Relaxed crystal structures

Na8HfMo6O24 (P21/c), relaxed in r2SCAN:
{"group": "P2_1/c", "cell": {"a": 9.722, "b": 11.424, "c": 11.792, "beta": 118.38}, "sites": [["Na", "4e", 0.1621, 0.068, 0.7897], ["Na", "4e", 0.2262, 0.6819, 0.8092], ["Na", "4e", 0.3319, 0.5329, 0.13], ["Na", "4e", 0.4173, 0.216, 0.1015], ["Hf", "2a", 0, 0, 0], ["Mo", "4e", 0.0124, 0.1845, 0.4973], ["Mo", "4e", 0.2766, 0.1096, 0.3221], ["Mo", "4e", 0.397, 0.6012, 0.5874], ["O", "4e", 0.0247, 0.6679, 0.5743], ["O", "4e", 0.0682, 0.6726, 0.8995], ["O", "4e", 0.0846, 0.5848, 0.1296], ["O", "4e", 0.0939, 0.0626, 0.1838], ["O", "4e", 0.2118, 0.1551, 0.593], ["O", "4e", 0.22, 0.5085, 0.5074], ["O", "4e", 0.2523, 0.2454, 0.3796], ["O", "4e", 0.3257, 0.0004, 0.4375], ["O", "4e", 0.3926, 0.6716, 0.7177], ["O", "4e", 0.396, 0.7055, 0.479], ["O", "4e", 0.4205, 0.1159, 0.2734], ["O", "4e", 0.4309, 0.0183, 0.8547]]}

HfMo2O8 (P-3m1), relaxed in r2SCAN:
{"group": "P-3m1", "cell": {"a": 5.848, "c": 6.159}, "sites": [["Hf", "1a", 0, 0, 0], ["Mo", "2d", "1/3", "2/3", 0.2885], ["O", "2d", "1/3", "2/3", 0.5644], ["O", "6i", 0.167, 0.833, 0.1917]]}

Na4HfMo4O16 (I41/a), relaxed in r2SCAN:
{"group": "I4_1/a", "origin": 2, "cell": {"a": 11.043, "c": 11.568}, "sites": [["Hf", "4a", 0, 0.25, 0.125], ["Mo", "16f", 0.1801, 0.3357, 0.3734], ["Na", "16f", 0.2254, 0.3624, 0.9027], ["O", "16f", 0.0573, 0.3614, 0.2734], ["O", "16f", 0.331, 0.3286, 0.3079], ["O", "16f", 0.1746, 0.457, 0.4692], ["O", "16f", 0.1489, 0.2054, 0.4506]]}

HfMo2O8 (C2/c), relaxed in r2SCAN:
{"group": "C2/c", "cell": {"a": 11.454, "b": 7.882, "c": 7.443, "beta": 122.28}, "sites": [["Hf", "4e", 0, 0.0192, 0.25], ["Mo", "8f", 0.2821, 0.2219, 0.2423], ["O", "8f", 0.093, 0.1127, 0.5799], ["O", "8f", 0.1534, 0.1644, 0.9381], ["O", "8f", 0.1452, 0.2034, 0.2873], ["O", "8f", 0.1333, 0.4629, 0.6639]]}

HfMo2O8 (P4/nnc), relaxed in r2SCAN:
{"group": "P4/nnc", "origin": 1, "cell": {"a": 6.063, "c": 8.897}, "sites": [["Hf", "2a", 0, 0, 0], ["Mo", "4d", 0.5, 0, 0.25], ["O", "16k", 0.2855, 0.0983, 0.1336]]}

HfMo2O8 (P4/nnc), relaxed in PBE0:
{"group": "P4/nnc", "origin": 1, "cell": {"a": 6.112, "c": 8.888}, "sites": [["Hf", "2a", 0, 0, 0], ["Mo", "4d", 0.5, 0, 0.25], ["O", "16k", 0.2854, 0.0905, 0.135]]}

HfMo2O8 (P-3m1), relaxed in PBE0:
{"group": "P-3m1", "cell": {"a": 5.842, "c": 6.539}, "sites": [["Hf", "1a", 0, 0, 0], ["Mo", "2d", "1/3", "2/3", 0.2723], ["O", "2d", "1/3", "2/3", 0.5292], ["O", "6i", 0.1679, 0.8321, 0.1803]]}

HfMo2O8 (P213), relaxed in r2SCAN:
{"group": "P2_13", "cell": {"a": 9.157}, "sites": [["Hf", "4a", 0.0007, 0.0007, 0.0007], ["Mo", "4a", 0.3365, 0.3365, 0.3365], ["Mo", "4a", 0.6045, 0.6045, 0.6045], ["O", "12b", 0.2063, 0.4328, 0.4477], ["O", "12b", 0.7914, 0.5698, 0.5611], ["O", "4a", 0.497, 0.497, 0.497], ["O", "4a", 0.2299, 0.2299, 0.2299]]}

HfMo2O8 (I-4m2), relaxed in r2SCAN:
{"group": "I-4m2", "cell": {"a": 7.11, "c": 6.112}, "sites": [["Hf", "2a", 0, 0, 0], ["Mo", "2b", 0, 0, 0.5], ["Mo", "2c", 0, 0.5, 0.25], ["O", "8i", 0.1836, 0, 0.3051], ["O", "8i", 0.2903, 0, 0.9041]]}
